Relaxed structures from a DFT study of an O vacancy near the interface of SiO2 on Si0.75Ge0.25(001) strained to Si

They can include metastable forms and reference structures, such as a clean host or a free molecule. Learned potentials proposed many of the starting structures, and made any amorphous part.

A periodic cell (Ge20H6O68Si113), relaxed in HSE06:
207
Lattice="10.8886 0 0 0 10.8886 0 0.5327 0.1803 30.2467" pbc="T T T"
O 2.827 8.197 0.177
O 8.328 2.718 0.275
Si 4.423 4.126 0.643
Si 1.671 7.1 0.612
Si 3.946 9.319 0.65
Si 1.296 1.278 0.721
Si 7.256 1.568 0.778
Si 7.472 7.386 0.788
Si 9.164 9.114 0.765
Si 9.446 3.784 0.856
Si 2.832 5.422 1.859
Si 2.828 0.035 1.989
Si 8.331 5.529 1.992
Si 0.109 8.203 1.982
Si 5.593 8.208 1.959
Si 5.688 2.773 2.064
Si 8.3 10.856 2.108
Si 0.055 2.606 2.184
Si 4.217 1.41 3.334
Si 1.512 4.073 3.32
Si 4.213 6.784 3.272
Si 7.003 4.155 3.411
Si 9.709 6.814 3.391
Si 1.477 9.553 3.361
Si 6.861 9.558 3.418
Si 9.618 1.286 3.53
Si 2.881 2.769 4.718
Si 2.879 8.176 4.666
Si 8.304 8.197 4.718
Ge 5.514 0.03 4.795
Si 8.317 2.763 4.789
Ge 0.152 5.413 4.765
Ge 5.537 5.454 4.755
Ge 0.127 10.826 4.85
Ge 1.543 6.838 6.14
Si 4.159 9.508 6.147
Ge 1.522 1.406 6.157
Ge 6.934 1.418 6.184
Si 4.19 4.089 6.167
Si 9.668 4.067 6.185
Ge 6.949 6.85 6.152
Si 9.611 9.486 6.201
Si 8.308 5.438 7.523
Si 5.546 8.205 7.535
Si 11.007 8.16 7.533
Si 2.848 10.881 7.534
Si 11.016 2.735 7.565
Si 5.549 2.768 7.553
Si 2.872 5.454 7.558
Si 8.294 10.895 7.557
Si 4.184 1.393 8.87
Si 9.637 1.384 8.924
Si 1.51 4.076 8.906
Si 6.951 4.095 8.897
Si 4.207 6.847 8.919
Si 9.651 6.802 8.88
Si 1.479 9.522 8.885
Si 6.915 9.545 8.904
Si 8.298 8.17 10.22
Si 2.881 2.742 10.274
Si 8.294 2.762 10.294
Ge 5.578 5.45 10.292
Ge 10.995 5.417 10.278
Si 2.849 8.22 10.281
Ge 5.521 10.927 10.273
Ge 10.997 10.866 10.293
Si 9.596 9.482 11.643
Ge 1.534 1.368 11.685
Ge 6.885 1.435 11.708
Si 4.217 4.077 11.687
Si 9.637 4.083 11.711
Ge 1.509 6.809 11.675
Ge 6.983 6.84 11.703
Si 4.153 9.597 11.692
Si 11.026 2.724 13.024
Si 10.936 8.125 13.014
Si 5.553 8.256 12.975
Si 8.223 10.834 12.977
Si 2.909 5.44 13.054
Si 8.325 5.444 13.13
Si 5.526 2.801 13.166
Si 2.853 10.92 13.174
Si 9.606 1.302 14.235
Si 4.263 6.908 14.338
Si 1.538 4.057 14.371
Si 1.415 9.427 14.352
Si 6.868 9.544 14.407
Si 6.945 4.146 14.529
Si 9.652 6.828 14.513
Si 4.173 1.47 14.591
Si 10.884 10.777 15.586
Si 8.368 2.653 15.685
Si 2.803 8.111 15.718
Ge 11.123 5.418 15.797
Si 8.254 8.25 15.791
Ge 5.716 5.773 15.853
Ge 5.571 10.924 15.889
Si 2.993 3.055 15.96
O 1.056 0.899 16.319
Si 10.064 3.638 16.952
Si 7.278 1.179 17.14
Si 4.011 4.807 17.101
Si 1.967 6.409 17.13
Si 3.951 9.607 17.077
Si 9.408 9.777 17.085
Si 0.791 2.032 17.443
O 2.294 2.657 17.447
Ge 6.931 7.206 17.483
O 8.357 10.927 17.675
H 3.009 10.525 17.773
O 6.648 2.12 18.323
H 9.607 4.013 18.302
O 10.099 8.902 18.298
O 4.855 4.164 18.376
O 1.189 7.046 18.447
Si 5.332 8.581 18.604
O 11.18 1.27 18.777
Si 6.182 3.504 19.037
O 7.453 4.524 19.09
O 9.598 6.406 19.14
Si 10.701 7.611 19.094
Si 8.009 6.044 19.347
O 5.932 9.86 19.458
O 4.735 7.545 19.741
Si 10.896 1.252 20.361
O 5.757 3.148 20.539
O 11.081 8.135 20.577
O 9.309 1.175 20.727
O 0.625 2.611 20.944
O 7.781 6.323 20.945
O 0.684 10.779 20.935
O 4.646 0.797 20.999
Si 5.63 10.413 20.953
O 3.21 2.942 21.262
Si 4.688 2.354 21.438
Si 4.566 7.672 21.353
Si 10.93 9.42 21.542
O 7.028 10.88 21.584
O 1.583 4.964 21.663
O 3.053 7.246 21.716
Si 8.591 0.216 21.83
Si 1.75 3.344 21.829
O 4.911 9.204 21.766
O 9.343 9.674 21.777
O 5.556 6.696 22.161
Si 7.046 6.121 22.381
Si 2.339 6.073 22.566
O 6.993 4.565 22.84
O 0.764 9.147 22.949
O 5.225 2.539 22.952
O 8.768 0.874 23.286
O 1.496 2.833 23.334
O 3.484 5.252 23.357
O 7.74 6.961 23.581
O 1.358 6.713 23.669
Si 6.219 3.5 23.793
H 1.952 3.243 24.072
Si 0.669 8.088 24.158
O 10.033 7.764 24.497
O 7.237 2.552 24.607
Si 8.109 1.195 24.715
O 5.352 4.332 24.877
Si 3.943 5.109 24.887
Si 8.595 7.231 24.928
O 7.186 10.82 25.174
O 1.378 8.691 25.457
O 2.764 4.216 25.561
O 4.091 6.562 25.558
O 9.333 1.46 25.734
O 8.742 5.836 25.751
O 7.95 8.378 25.883
O 5.44 8.837 25.971
H 2.859 10.625 26.124
Si 6.883 9.566 26.163
O 0.77 2.705 26.403
Si 4.546 7.66 26.655
Si 2.149 9.456 26.651
Si 10.162 2.248 26.865
Si 2.045 3.581 26.861
O 9.363 3.624 27.208
Si 8.981 5.203 27.221
O 3.23 8.386 27.259
O 3.129 2.639 27.592
O 5.31 4.161 27.662
O 6.923 10.189 27.665
O 1.631 4.792 27.834
O 5.394 6.841 27.777
O 1.082 9.956 27.764
O 10.193 6.035 27.932
O 5.375 1.458 27.995
O 10.348 1.19 28.085
O 7.611 5.385 28.052
Si 4.581 2.837 28.265
Si 6.032 5.459 28.337
Si 6.16 0.244 28.738
Si 0.584 5.543 28.802
Si 11.032 10.78 28.791
O 9.937 9.768 29.436
O 1.389 6.738 29.531
H 7.728 7.323 29.602
O 5.114 10.211 29.563
O 7.226 0.948 29.717
O 4.429 3.146 29.847
O 10.91 4.479 29.869
O 5.785 5.375 29.942
H 2.39 2.424 30.023
O 0.992 0.374 30.072

A periodic cell (Ge40H12O137Si226), relaxed in HSE06:
415
Lattice="10.8886 10.8886 0 -10.8886 10.8886 0 0.5327 0.1803 30.2467" pbc="T T T"
O -8.064 8.193 0.173
O 2.825 8.194 0.175
O -2.556 2.708 0.275
O -2.557 13.598 0.273
Si 1.669 7.098 0.612
Si -6.944 9.314 0.645
Si 3.947 9.314 0.646
Si -6.468 15.011 0.642
Si 4.421 15.01 0.639
Si 1.668 17.985 0.608
Si -9.596 12.158 0.721
Si 1.294 12.157 0.715
Si -3.421 7.375 0.784
Si -1.728 9.109 0.758
Si 7.257 12.45 0.775
Si -3.631 12.451 0.776
Si -3.421 18.262 0.787
Si -1.73 19.996 0.761
Si -1.44 3.777 0.855
Si -1.439 14.666 0.851
Si 2.833 5.42 1.86
Si 2.833 16.308 1.857
Si -2.562 5.519 1.991
Si -5.297 8.201 1.955
Si 0.103 8.202 1.98
Si 5.592 8.201 1.957
Si -8.06 10.916 1.987
Si 2.829 10.918 1.985
Si -2.56 16.407 1.991
Si 0.104 19.088 1.978
Si -2.585 10.849 2.105
Si 8.303 10.849 2.107
Si -5.203 13.652 2.06
Si 5.685 13.652 2.059
Si 0.064 2.607 2.184
Si 0.064 13.493 2.179
Si 1.517 4.069 3.32
Si -6.677 6.78 3.267
Si 4.212 6.781 3.27
Si -6.673 12.292 3.328
Si 4.215 12.293 3.328
Si 1.517 14.956 3.316
Si -3.89 4.145 3.405
Si -1.182 6.807 3.385
Si -9.412 9.545 3.355
Si 1.477 9.548 3.354
Si -4.025 9.55 3.412
Si 6.864 9.55 3.414
Si -3.888 15.033 3.405
Si -1.181 17.695 3.385
Si -1.266 12.173 3.521
Si 9.622 12.173 3.523
Si -8.012 8.168 4.667
Si -2.586 8.188 4.718
Si 2.876 8.171 4.667
Si -8.007 13.646 4.72
Si 2.88 13.648 4.72
Ge -5.348 16.338 4.748
Ge 5.538 16.339 4.748
Si -2.584 19.075 4.719
Si -2.575 2.755 4.787
Ge 0.153 5.41 4.759
Ge 0.13 10.824 4.842
Ge -5.372 10.914 4.787
Ge 5.516 10.915 4.787
Si -2.573 13.643 4.786
Ge 0.155 16.296 4.758
Ge 0.13 21.71 4.842
Ge 1.54 6.829 6.136
Si -6.725 9.504 6.138
Si 4.163 9.506 6.138
Ge 1.543 17.714 6.138
Si -1.219 4.062 6.175
Ge -3.943 6.841 6.151
Si -1.273 9.482 6.191
Ge -9.367 12.282 6.156
Ge -3.955 12.296 6.18
Ge 1.521 12.284 6.157
Ge 6.932 12.297 6.182
Si -1.216 14.949 6.174
Si -6.691 14.97 6.156
Si 4.194 14.973 6.158
Ge -3.94 17.728 6.151
Si -1.272 20.369 6.193
Si -2.578 5.429 7.519
Si 2.877 5.444 7.546
Si -5.344 8.2 7.533
Si 0.116 8.156 7.53
Si 5.545 8.2 7.53
Si -8.036 10.87 7.532
Si 2.852 10.873 7.533
Si -5.338 13.65 7.549
Si 5.548 13.652 7.549
Si -2.574 16.316 7.519
Si 0.119 19.042 7.53
Si 0.127 2.73 7.559
Si -2.591 10.885 7.552
Si 8.298 10.885 7.551
Si 0.126 13.619 7.563
Si 2.876 16.333 7.557
Si 1.518 4.069 8.892
Si -1.239 6.797 8.876
Si 4.205 6.838 8.907
Si -3.969 9.536 8.898
Si 1.482 9.514 8.88
Si 6.92 9.535 8.896
Si -6.702 12.273 8.864
Si -1.253 12.266 8.917
Si 4.184 12.278 8.866
Si 9.637 12.266 8.915
Si -3.931 14.971 8.893
Si 1.514 14.955 8.903
Si 6.953 14.973 8.892
Si -1.235 17.683 8.877
Si 4.206 17.729 8.917
Si 1.485 20.398 8.88
Si -2.592 8.162 10.223
Si -2.591 19.047 10.22
Ge 0.118 5.413 10.264
Si 2.846 8.203 10.275
Ge -5.362 10.92 10.27
Ge 0.111 10.863 10.286
Ge 5.527 10.922 10.265
Si -8.005 13.624 10.267
Si -2.593 13.638 10.299
Si 2.881 13.621 10.279
Si 8.295 13.64 10.293
Ge -5.308 16.332 10.278
Ge 0.114 16.301 10.276
Ge 5.583 16.333 10.288
Si 2.849 19.096 10.287
Ge 0.113 21.748 10.282
Si -1.287 9.478 11.637
Si 9.601 9.476 11.633
Si -1.238 4.075 11.692
Ge -3.907 6.832 11.703
Ge 1.508 6.798 11.676
Si -6.728 9.586 11.686
Si 4.157 9.581 11.668
Ge 1.532 12.249 11.686
Ge -9.353 12.252 11.67
Ge -4.004 12.313 11.712
Ge 6.889 12.312 11.707
Si -6.664 14.959 11.674
Si -1.244 14.962 11.705
Si 4.221 14.961 11.683
Ge -3.911 17.718 11.694
Ge 1.513 17.685 11.684
Si 0.138 2.712 13.017
Si 2.914 5.425 13.048
Si 0.048 8.12 13.014
Si -5.342 8.24 12.989
Si 5.551 8.251 12.969
Si -2.661 10.824 12.978
Si 8.231 10.823 12.977
Si 0.145 13.612 13.036
Si 0.046 19.007 13.011
Si -2.542 5.437 13.106
Si 2.853 10.89 13.149
Si -2.572 16.317 13.112
Si 2.916 16.317 13.07
Si -8.027 10.925 13.152
Si -5.365 13.686 13.169
Si 5.527 13.68 13.162
Si -1.283 12.187 14.233
Si 9.615 12.177 14.238
Si 4.258 6.9 14.326
Si 1.42 9.419 14.349
Si 1.425 20.331 14.318
Si 1.545 4.039 14.363
Si -4.014 9.529 14.409
Si 6.872 9.534 14.403
Si 1.551 14.94 14.398
Si 4.263 17.779 14.368
Si -1.232 6.818 14.509
Si -3.941 15.026 14.529
Si 6.975 15.027 14.492
Si -1.252 17.697 14.487
Si -6.718 12.349 14.588
Si 4.171 12.315 14.555
Si 0 10.777 15.581
Si 10.899 10.761 15.588
Si 2.811 8.105 15.718
Si -2.518 13.531 15.691
Si 8.377 13.539 15.674
Si 2.805 19.05 15.703
Ge 0.248 5.408 15.786
Ge -5.112 5.753 15.838
Ge 5.708 5.771 15.847
Si -2.627 8.24 15.803
Si 8.249 8.225 15.784
Ge 0.196 16.302 15.794
Ge -5.309 10.916 15.885
Ge 5.573 10.918 15.886
Si 3.012 13.866 15.945
Si 2.989 3.041 15.962
O 1.067 0.882 16.326
O 1.056 11.808 16.293
Si -0.809 3.63 16.939
Si -0.831 14.521 16.966
Si 4.005 4.802 17.095
Si 1.976 6.401 17.126
Si -6.92 9.614 17.088
Si 3.948 9.611 17.074
Si -1.471 9.777 17.087
Si 9.399 9.758 17.071
Si -3.612 12.06 17.14
Si 7.296 12.059 17.126
Si 4.205 15.501 17.075
Si 1.803 17.461 17.108
Si 0.794 2.019 17.446
Si 0.797 12.922 17.44
O 2.305 13.531 17.444
O 2.297 2.647 17.454
Ge -3.937 7.183 17.504
Ge 6.909 7.209 17.482
O 8.362 10.914 17.625
O 3.019 16.499 17.635
H 2.998 10.538 17.745
O -2.526 10.924 17.676
H -7.846 10.541 17.792
H -1.256 4.015 18.288
O -0.774 8.906 18.3
O -4.248 13 18.322
H -1.29 14.899 18.315
O 5.024 14.887 18.34
O 1.205 7.049 18.442
O 6.804 12.926 18.415
O -6.044 15.043 18.37
O 1.073 18.092 18.416
O -0.914 19.847 18.381
Si -5.541 8.569 18.61
Si 5.319 8.591 18.612
O 0.288 1.265 18.782
O 0.3 12.139 18.764
Si -4.72 14.382 19.034
O -3.333 4.488 19.142
Si -0.162 7.621 19.099
Si 6.326 14.313 19.092
O -3.453 15.407 19.091
Si -0.286 18.557 19.142
O -1.26 6.414 19.165
O -1.336 17.31 19.164
Si -2.84 6.031 19.374
Si -2.921 16.932 19.353
O -4.943 9.859 19.451
O 5.915 9.87 19.466
O 4.73 7.55 19.75
O -6.128 7.548 19.759
Si -0.008 1.254 20.364
Si 0.042 12.153 20.354
O -5.148 14.032 20.537
O 0.226 8.153 20.576
O 5.852 14.005 20.588
O 0.125 19.035 20.63
O -1.541 12.096 20.739
O 9.292 12.066 20.724
O 0.607 2.615 20.945
Si -5.237 10.418 20.946
O 0.714 10.795 20.942
O 0.688 13.515 20.897
O -3.155 17.214 20.948
O -3.092 6.324 20.966
Si 5.614 10.422 20.963
O -10.223 10.786 20.953
O -6.24 11.676 20.994
O 4.638 11.701 21.018
O 3.269 13.894 21.238
O -7.694 13.814 21.262
Si -6.3 7.681 21.367
Si 4.549 7.681 21.361
Si -6.213 13.232 21.436
Si 0.062 9.436 21.541
Si 4.721 13.257 21.456
O -3.837 10.913 21.554
O 7.013 10.882 21.597
O 1.599 15.878 21.648
Si 0.018 20.331 21.588
O 1.578 4.961 21.661
O 3.036 7.248 21.714
O 3.069 18.166 21.732
Si 1.737 3.34 21.828
O -5.931 9.208 21.779
O 4.886 9.215 21.771
O -1.527 9.692 21.756
Si -2.276 11.125 21.821
Si 8.57 11.135 21.847
Si 1.794 14.259 21.795
O 9.329 9.708 21.85
O -5.324 6.69 22.176
O 5.531 6.711 22.186
Si -3.832 6.123 22.399
Si -3.871 17.012 22.391
Si 2.327 6.073 22.565
Si 2.346 16.983 22.561
O -3.923 15.454 22.841
O -3.883 4.569 22.87
O 0.768 9.158 22.956
O -5.678 13.419 22.951
O 5.224 13.44 22.983
O 0.766 20.056 22.982
O 1.482 2.833 23.334
O -2.113 11.76 23.288
O 8.732 11.835 23.284
O 1.538 13.723 23.292
O 3.473 5.254 23.358
O 3.484 16.156 23.357
O -3.14 6.973 23.591
O -3.162 17.845 23.586
O 1.344 6.714 23.665
O 1.358 17.611 23.664
Si -4.686 14.38 23.792
Si 6.217 14.404 23.824
H 1.975 14.137 24.04
H 1.938 3.246 24.072
Si 0.672 8.095 24.161
Si 0.664 18.975 24.172
O -0.852 7.785 24.513
O -0.862 18.643 24.49
O -3.66 13.435 24.598
Si -2.784 12.081 24.712
Si 8.091 12.103 24.732
O 7.214 13.459 24.666
Si 3.932 5.106 24.888
Si -2.287 7.239 24.939
O -5.554 15.208 24.88
O 5.346 15.252 24.893
Si 3.93 16.014 24.891
Si -2.301 18.117 24.929
O -3.706 10.816 25.169
O 7.183 10.82 25.169
O 1.395 8.692 25.455
O 1.36 19.557 25.488
O 2.748 4.216 25.557
O 4.087 6.556 25.563
O 2.754 15.108 25.551
O 4.062 17.465 25.569
O -1.565 12.348 25.736
O 9.325 12.345 25.746
O -2.137 5.839 25.753
O -2.156 16.722 25.753
O -2.938 8.379 25.897
O 7.951 8.38 25.882
O -5.451 8.836 25.971
O 5.439 8.833 25.966
H -8.051 10.623 26.106
H 2.865 10.63 26.135
Si -4.008 9.567 26.164
Si 6.881 9.566 26.158
O 0.763 2.698 26.405
O 0.766 13.588 26.393
Si -6.349 7.668 26.663
Si 4.547 7.658 26.656
Si -8.748 9.458 26.659
Si 2.156 9.457 26.655
Si 2.039 14.468 26.85
Si -0.732 2.247 26.873
Si 2.037 3.578 26.859
Si -0.729 13.134 26.863
O -1.526 3.626 27.214
Si -1.908 5.205 27.224
O -1.524 14.511 27.209
Si -1.91 16.09 27.222
O -7.655 8.405 27.274
O 3.235 8.386 27.264
O -7.763 13.527 27.585
O 3.126 13.527 27.579
O -3.969 10.194 27.664
O 6.919 10.191 27.66
O -5.582 15.049 27.662
O 5.307 15.048 27.661
O 1.625 4.789 27.832
O -5.501 6.84 27.778
O 5.398 6.84 27.777
O 1.083 9.953 27.764
O 1.625 15.675 27.826
O 1.084 20.857 27.776
O -0.7 6.038 27.939
O -0.698 16.925 27.928
O -3.282 5.387 28.047
O -5.519 12.348 27.998
O 5.369 12.346 27.996
O -0.539 12.075 28.082
O 10.342 12.082 28.096
O -3.278 16.266 28.056
Si -6.314 13.727 28.263
Si 4.574 13.725 28.26
Si -4.858 16.345 28.338
Si 6.028 16.346 28.335
Si -4.733 11.133 28.737
Si 6.157 11.131 28.735
Si 0.582 5.541 28.803
Si 0.139 10.774 28.789
Si 11.022 10.779 28.8
Si 0.582 16.429 28.796
O -0.958 9.759 29.427
O 9.926 9.758 29.43
O 1.392 6.734 29.53
O 1.391 17.622 29.524
H -3.167 7.312 29.598
O -5.778 10.209 29.559
O 5.113 10.207 29.559
H -3.167 18.2 29.601
O -3.665 11.836 29.715
O 7.225 11.835 29.713
O -6.475 14.038 29.844
O 4.413 14.037 29.841
O 0.021 4.476 29.868
O 0.019 15.366 29.863
O -5.105 16.26 29.943
O 5.785 16.259 29.94
H 2.386 2.396 30.004
H 2.387 13.289 30.003
O -9.923 11.253 30.095
O 0.979 11.25 30.079
